Relaxed structures from a DFT study of C2F6 adsorbed on bare Cu(111)

They can include metastable forms and reference structures, such as a clean host or a free molecule. Learned potentials proposed many of the starting structures, and made any amorphous part.

A slab (C2Cu64F6), relaxed in r2SCAN+rVV10 with the first 32 atoms held:
72
Lattice="10.07 0 0 -5.035 8.7209 0 0 0 27" pbc="T T F"
Cu 0 1.454 5
Cu 2.518 1.454 5
Cu 5.035 1.454 5
Cu 7.553 1.454 5
Cu -1.259 3.634 5
Cu 1.259 3.634 5
Cu 3.776 3.634 5
Cu 6.294 3.634 5
Cu -2.518 5.814 5
Cu 0 5.814 5
Cu 2.518 5.814 5
Cu 5.035 5.814 5
Cu -3.776 7.994 5
Cu -1.259 7.994 5
Cu 1.259 7.994 5
Cu 3.776 7.994 5
Cu 1.259 0.727 7.056
Cu 3.776 0.727 7.056
Cu 6.294 0.727 7.056
Cu 8.811 0.727 7.056
Cu 0 2.907 7.056
Cu 2.518 2.907 7.056
Cu 5.035 2.907 7.056
Cu 7.553 2.907 7.056
Cu -1.259 5.087 7.056
Cu 1.259 5.087 7.056
Cu 3.776 5.087 7.056
Cu 6.294 5.087 7.056
Cu -2.518 7.267 7.056
Cu 0 7.267 7.056
Cu 2.518 7.267 7.056
Cu 5.035 7.267 7.056
Cu 2.481 0.021 9.097
Cu 4.998 0.022 9.097
Cu 7.517 0.022 9.098
Cu 10.034 0.021 9.098
Cu 1.222 2.2 9.098
Cu 3.74 2.201 9.097
Cu 6.258 2.202 9.099
Cu 8.775 2.201 9.098
Cu -0.037 4.381 9.097
Cu 2.481 4.381 9.098
Cu 4.999 4.382 9.097
Cu 7.516 4.382 9.098
Cu -1.296 6.562 9.097
Cu 1.222 6.562 9.097
Cu 3.741 6.562 9.097
Cu 6.258 6.562 9.097
Cu -0.046 1.48 11.128
Cu 2.473 1.48 11.128
Cu 4.99 1.48 11.13
Cu 7.507 1.48 11.13
Cu -1.306 3.66 11.127
Cu 1.213 3.659 11.125
Cu 3.733 3.659 11.125
Cu 6.248 3.66 11.13
Cu -2.564 5.841 11.127
Cu -0.046 5.841 11.122
Cu 2.474 5.842 11.123
Cu 4.991 5.841 11.127
Cu -3.822 8.021 11.129
Cu -1.305 8.022 11.126
Cu 1.214 8.023 11.126
Cu 3.731 8.022 11.128
F -0.1 6.181 14.15
F 1.371 3.849 14.239
F 2.604 5.64 14.23
C 1.735 4.922 14.944
C 0.492 5.779 15.277
F -0.373 5.061 15.988
F 0.859 6.849 15.979
F 2.323 4.523 16.068

A slab (C2Cu64F6), relaxed in r2SCAN+rVV10 with the first 32 atoms held:
72
Lattice="10.07 0 0 -5.035 8.7209 0 0 0 27" pbc="T T F"
Cu 0 1.454 5
Cu 2.518 1.454 5
Cu 5.035 1.454 5
Cu 7.553 1.454 5
Cu -1.259 3.634 5
Cu 1.259 3.634 5
Cu 3.776 3.634 5
Cu 6.294 3.634 5
Cu -2.518 5.814 5
Cu 0 5.814 5
Cu 2.518 5.814 5
Cu 5.035 5.814 5
Cu -3.776 7.994 5
Cu -1.259 7.994 5
Cu 1.259 7.994 5
Cu 3.776 7.994 5
Cu 1.259 0.727 7.056
Cu 3.776 0.727 7.056
Cu 6.294 0.727 7.056
Cu 8.811 0.727 7.056
Cu 0 2.907 7.056
Cu 2.518 2.907 7.056
Cu 5.035 2.907 7.056
Cu 7.553 2.907 7.056
Cu -1.259 5.087 7.056
Cu 1.259 5.087 7.056
Cu 3.776 5.087 7.056
Cu 6.294 5.087 7.056
Cu -2.518 7.267 7.056
Cu 0 7.267 7.056
Cu 2.518 7.267 7.056
Cu 5.035 7.267 7.056
Cu 2.481 0.02 9.097
Cu 4.998 0.021 9.098
Cu 7.516 0.021 9.098
Cu 10.033 0.02 9.097
Cu 1.223 2.201 9.098
Cu 3.74 2.201 9.098
Cu 6.256 2.202 9.098
Cu 8.774 2.201 9.097
Cu -0.036 4.382 9.098
Cu 2.482 4.382 9.098
Cu 4.999 4.382 9.097
Cu 7.515 4.382 9.097
Cu -1.296 6.562 9.098
Cu 1.222 6.562 9.098
Cu 3.74 6.562 9.098
Cu 6.257 6.562 9.098
Cu -0.045 1.479 11.124
Cu 2.473 1.479 11.127
Cu 4.989 1.48 11.13
Cu 7.505 1.48 11.127
Cu -1.307 3.661 11.122
Cu 1.214 3.66 11.124
Cu 3.732 3.66 11.128
Cu 6.247 3.661 11.129
Cu -2.564 5.841 11.128
Cu -0.046 5.842 11.126
Cu 2.472 5.841 11.128
Cu 4.989 5.841 11.129
Cu -3.822 8.021 11.129
Cu -1.305 8.021 11.13
Cu 1.213 8.021 11.13
Cu 3.73 8.02 11.128
F -0.854 1.746 14.217
F 1.306 3.463 14.228
F -0.609 4.489 14.288
C 0.226 3.707 14.973
C -0.476 2.376 15.332
F 0.36 1.594 16.01
F 8.519 2.622 16.077
F 0.598 4.335 16.084

A slab (C2Cu64F6), relaxed in r2SCAN+rVV10 with the first 32 atoms held:
72
Lattice="10.07 0 0 -5.035 8.7209 0 0 0 27" pbc="T T F"
Cu 0 1.454 5
Cu 2.518 1.454 5
Cu 5.035 1.454 5
Cu 7.553 1.454 5
Cu -1.259 3.634 5
Cu 1.259 3.634 5
Cu 3.776 3.634 5
Cu 6.294 3.634 5
Cu -2.518 5.814 5
Cu 0 5.814 5
Cu 2.518 5.814 5
Cu 5.035 5.814 5
Cu -3.776 7.994 5
Cu -1.259 7.994 5
Cu 1.259 7.994 5
Cu 3.776 7.994 5
Cu 1.259 0.727 7.056
Cu 3.776 0.727 7.056
Cu 6.294 0.727 7.056
Cu 8.811 0.727 7.056
Cu 0 2.907 7.056
Cu 2.518 2.907 7.056
Cu 5.035 2.907 7.056
Cu 7.553 2.907 7.056
Cu -1.259 5.087 7.056
Cu 1.259 5.087 7.056
Cu 3.776 5.087 7.056
Cu 6.294 5.087 7.056
Cu -2.518 7.267 7.056
Cu 0 7.267 7.056
Cu 2.518 7.267 7.056
Cu 5.035 7.267 7.056
Cu 2.48 0.022 9.097
Cu 4.999 0.022 9.097
Cu 7.517 0.022 9.097
Cu 10.034 0.022 9.097
Cu 1.222 2.201 9.097
Cu 3.74 2.202 9.098
Cu 6.258 2.202 9.098
Cu 8.775 2.201 9.098
Cu -0.036 4.38 9.098
Cu 2.481 4.381 9.097
Cu 4.998 4.381 9.099
Cu 7.516 4.381 9.098
Cu -1.296 6.561 9.098
Cu 1.222 6.562 9.098
Cu 3.74 6.562 9.097
Cu 6.257 6.562 9.098
Cu -0.046 1.48 11.129
Cu 2.471 1.481 11.127
Cu 4.989 1.482 11.127
Cu 7.507 1.481 11.128
Cu -1.305 3.66 11.129
Cu 1.214 3.659 11.128
Cu 3.73 3.66 11.13
Cu 6.248 3.66 11.13
Cu -2.565 5.84 11.127
Cu -0.046 5.839 11.124
Cu 2.474 5.839 11.125
Cu 4.989 5.84 11.13
Cu -3.823 8.021 11.127
Cu -1.305 8.021 11.123
Cu 1.214 8.022 11.124
Cu 3.732 8.021 11.128
F 0.164 5.96 14.246
F 1.228 7.856 14.234
F -1.516 8.147 14.181
C 0.435 7.059 14.952
C -0.878 7.798 15.3
F 4.43 0.173 16.003
F -1.666 7.001 16.018
F 1.067 6.711 16.069

A slab (C2Cu64F6), relaxed in r2SCAN+rVV10 with the first 32 atoms held:
72
Lattice="10.07 0 0 -5.035 8.7209 0 0 0 27" pbc="T T F"
Cu 0 1.454 5
Cu 2.518 1.454 5
Cu 5.035 1.454 5
Cu 7.553 1.454 5
Cu -1.259 3.634 5
Cu 1.259 3.634 5
Cu 3.776 3.634 5
Cu 6.294 3.634 5
Cu -2.518 5.814 5
Cu 0 5.814 5
Cu 2.518 5.814 5
Cu 5.035 5.814 5
Cu -3.776 7.994 5
Cu -1.259 7.994 5
Cu 1.259 7.994 5
Cu 3.776 7.994 5
Cu 1.259 0.727 7.056
Cu 3.776 0.727 7.056
Cu 6.294 0.727 7.056
Cu 8.811 0.727 7.056
Cu 0 2.907 7.056
Cu 2.518 2.907 7.056
Cu 5.035 2.907 7.056
Cu 7.553 2.907 7.056
Cu -1.259 5.087 7.056
Cu 1.259 5.087 7.056
Cu 3.776 5.087 7.056
Cu 6.294 5.087 7.056
Cu -2.518 7.267 7.056
Cu 0 7.267 7.056
Cu 2.518 7.267 7.056
Cu 5.035 7.267 7.056
Cu 2.482 0.021 9.097
Cu 4.999 0.021 9.098
Cu 7.515 0.021 9.097
Cu 10.033 0.021 9.096
Cu 1.223 2.202 9.097
Cu 3.741 2.202 9.097
Cu 6.257 2.201 9.098
Cu 8.774 2.202 9.097
Cu -0.037 4.382 9.098
Cu 2.482 4.382 9.098
Cu 4.999 4.381 9.097
Cu 7.516 4.381 9.097
Cu -1.295 6.562 9.098
Cu 1.222 6.562 9.099
Cu 3.739 6.561 9.098
Cu 6.257 6.56 9.097
Cu -0.048 1.48 11.121
Cu 2.474 1.48 11.124
Cu 4.99 1.48 11.13
Cu 7.506 1.48 11.129
Cu -1.305 3.661 11.127
Cu 1.214 3.662 11.125
Cu 3.731 3.66 11.129
Cu 6.248 3.66 11.129
Cu -2.562 5.839 11.127
Cu -0.046 5.841 11.13
Cu 2.471 5.841 11.13
Cu 4.988 5.838 11.125
Cu -3.821 8.021 11.12
Cu -1.304 8.021 11.13
Cu 1.212 8.021 11.13
Cu 3.728 8.021 11.124
F 0.591 1.743 14.111
F -4.349 7.66 14.096
F 2.469 0.872 14.77
C 1.183 1.033 15.075
C -4.539 8.374 15.209
F 4.224 8.536 15.402
F 1.084 1.698 16.223
F -4.021 7.711 16.24

A slab (C2Cu64F6), relaxed in rev-vdW-DF2 with the first 32 atoms held:
72
Lattice="10.204 0 0 -5.102 8.8369 0 0 0 27.3591" pbc="T T F"
Cu 0 1.473 5.066
Cu 2.551 1.473 5.066
Cu 5.102 1.473 5.066
Cu 7.653 1.473 5.066
Cu -1.276 3.682 5.066
Cu 1.276 3.682 5.066
Cu 3.826 3.682 5.066
Cu 6.378 3.682 5.066
Cu -2.551 5.891 5.066
Cu 0 5.891 5.066
Cu 2.551 5.891 5.066
Cu 5.102 5.891 5.066
Cu -3.826 8.1 5.066
Cu -1.276 8.1 5.066
Cu 1.276 8.1 5.066
Cu 3.826 8.1 5.066
Cu 1.276 0.737 7.15
Cu 3.826 0.737 7.15
Cu 6.378 0.737 7.15
Cu 8.928 0.737 7.15
Cu 0 2.946 7.15
Cu 2.551 2.946 7.15
Cu 5.102 2.946 7.15
Cu 7.653 2.946 7.15
Cu -1.276 5.155 7.15
Cu 1.276 5.155 7.15
Cu 3.826 5.155 7.15
Cu 6.378 5.155 7.15
Cu -2.551 7.364 7.15
Cu 0 7.364 7.15
Cu 2.552 7.364 7.15
Cu 5.102 7.364 7.15
Cu 2.517 0.02 9.215
Cu 5.069 0.02 9.215
Cu 7.621 0.02 9.216
Cu 10.171 0.019 9.216
Cu 1.242 2.228 9.216
Cu 3.794 2.229 9.216
Cu 6.345 2.229 9.217
Cu 8.896 2.228 9.217
Cu -0.033 4.436 9.216
Cu 2.518 4.437 9.216
Cu 5.069 4.437 9.217
Cu 7.62 4.437 9.217
Cu -1.309 6.646 9.215
Cu 1.243 6.646 9.215
Cu 3.794 6.647 9.216
Cu 6.344 6.647 9.217
Cu -0.04 1.496 11.278
Cu 2.511 1.496 11.276
Cu 5.062 1.496 11.276
Cu 7.613 1.496 11.278
Cu -1.315 3.705 11.277
Cu 1.236 3.705 11.277
Cu 3.787 3.705 11.278
Cu 6.338 3.705 11.278
Cu -2.591 5.914 11.276
Cu -0.04 5.914 11.271
Cu 2.512 5.914 11.275
Cu 5.062 5.914 11.278
Cu -3.866 8.123 11.277
Cu -1.315 8.123 11.27
Cu 1.236 8.124 11.272
Cu 3.787 8.123 11.277
F -1.366 8.467 14.55
F -0.022 6.028 14.584
F 1.314 7.761 14.674
C 0.383 7.061 15.344
C -0.831 7.979 15.683
F -1.765 7.274 16.34
F 4.675 0.165 16.452
F 0.924 6.584 16.476

A slab (C2Cu64F6), relaxed in vdW-DF2 with the first 32 atoms held:
72
Lattice="10.6168 0 0 -5.3084 9.1944 0 0 0 28.4661" pbc="T T F"
Cu 0 1.533 5.271
Cu 2.655 1.533 5.271
Cu 5.308 1.533 5.271
Cu 7.963 1.533 5.271
Cu -1.327 3.831 5.271
Cu 1.327 3.831 5.271
Cu 3.981 3.831 5.271
Cu 6.636 3.831 5.271
Cu -2.655 6.13 5.271
Cu 0 6.13 5.271
Cu 2.655 6.13 5.271
Cu 5.308 6.13 5.271
Cu -3.981 8.428 5.271
Cu -1.327 8.428 5.271
Cu 1.327 8.428 5.271
Cu 3.981 8.428 5.271
Cu 1.327 0.766 7.439
Cu 3.981 0.766 7.439
Cu 6.636 0.766 7.439
Cu 9.289 0.766 7.439
Cu 0 3.065 7.439
Cu 2.655 3.065 7.439
Cu 5.308 3.065 7.439
Cu 7.963 3.065 7.439
Cu -1.327 5.363 7.439
Cu 1.327 5.363 7.439
Cu 3.981 5.363 7.439
Cu 6.636 5.363 7.439
Cu -2.655 7.662 7.439
Cu 0 7.662 7.439
Cu 2.655 7.662 7.439
Cu 5.308 7.662 7.439
Cu 2.63 0.014 9.587
Cu 5.286 0.014 9.585
Cu 7.942 0.014 9.587
Cu 10.594 0.013 9.588
Cu 1.304 2.312 9.588
Cu 3.958 2.312 9.588
Cu 6.613 2.312 9.588
Cu 9.267 2.312 9.589
Cu -0.023 4.609 9.587
Cu 2.632 4.609 9.588
Cu 5.285 4.61 9.589
Cu 7.939 4.609 9.589
Cu -1.351 6.908 9.586
Cu 1.305 6.908 9.587
Cu 3.959 6.909 9.588
Cu 6.612 6.909 9.589
Cu -0.023 1.545 11.744
Cu 2.631 1.546 11.742
Cu 5.285 1.546 11.741
Cu 7.94 1.545 11.743
Cu -1.35 3.844 11.744
Cu 1.304 3.844 11.743
Cu 3.958 3.844 11.744
Cu 6.612 3.844 11.744
Cu -2.678 6.142 11.742
Cu -0.023 6.141 11.735
Cu 2.632 6.142 11.74
Cu 5.286 6.143 11.744
Cu -4.005 8.441 11.742
Cu -1.351 8.441 11.73
Cu 1.305 8.442 11.733
Cu 3.959 8.441 11.743
F -1.526 8.622 15
F 0.15 6.374 15.134
F 1.261 8.29 15.106
C 0.428 7.503 15.84
C -0.897 8.277 16.157
F 4.691 0.211 16.859
F -1.727 7.492 16.891
F 1.052 7.159 16.995

The free adsorbate (C2F6), relaxed in rev-vdW-DF2:
8
C2F6
F -1.023 -1.433 0.146
C -0.764 -0.116 0.103
F -1.159 0.446 1.256
F -1.45 0.434 -0.911
C 0.764 0.116 -0.103
F 1.16 -0.448 -1.256
F 1.45 -0.432 0.912
F 1.023 1.433 -0.147

The free adsorbate (C2F6), relaxed in vdW-DF2:
8
C2F6
F -1.032 -1.449 0.147
C -0.767 -0.117 0.104
F -1.17 0.452 1.27
F -1.464 0.439 -0.922
C 0.767 0.117 -0.104
F 1.17 -0.454 -1.27
F 1.464 -0.437 0.923
F 1.032 1.449 -0.149
